Relaxed surfaces of ZrTa2C2 (Immm)

Miller indices refer to the conventional cell with roughly a = 3.2 Å, b = 4.4 Å, c = 10.0 Å. A slab's termination, or an adsorbate's site, needn't be the most stable one. Unless it was free, the lattice is the bulk crystal's, which may come from another functional.

A (105) slab (14 C, 14 Ta and 7 Zr atoms), relaxed in r2SCAN with the first 12 atoms held:
35
Lattice="4.3391 0 0 -2.1695 9.4935 0 0 0 26.2667" pbc="T T F"
C 2.17 6.238 11.474
Ta 0 6.317 11.603
Ta 2.17 8.376 11.864
C 0 8.455 11.993
Zr 2.17 1.221 12.58
C 2.17 3.481 13.168
Ta 0 3.56 13.297
Ta 2.17 5.619 13.557
C 0 5.698 13.686
Zr 0 7.958 14.274
C 2.17 0.723 14.861
Ta 0 0.803 14.99
Zr 0 0.15 7.623
C 0 2.266 8.019
Ta 2.17 2.338 8.303
C 2.17 4.471 8.517
Ta 0 4.269 8.712
Zr 2.17 6.633 9.269
C 2.17 8.947 9.729
Ta 0 9.079 9.89
Ta 0 1.672 10.234
C 2.17 1.709 10.352
Zr 2.17 3.953 10.943
Ta 2.17 2.878 15.286
C 0 2.938 15.364
Zr 0 5.222 15.936
C 0 7.507 16.621
Ta 2.17 7.564 16.803
Ta 2.17 0.14 16.89
C 0 0.198 17.163
Zr 0 2.458 17.585
Ta 2.17 4.744 18.129
C 0 4.587 18.337
Ta 0 6.615 18.594
C 2.17 6.723 18.798
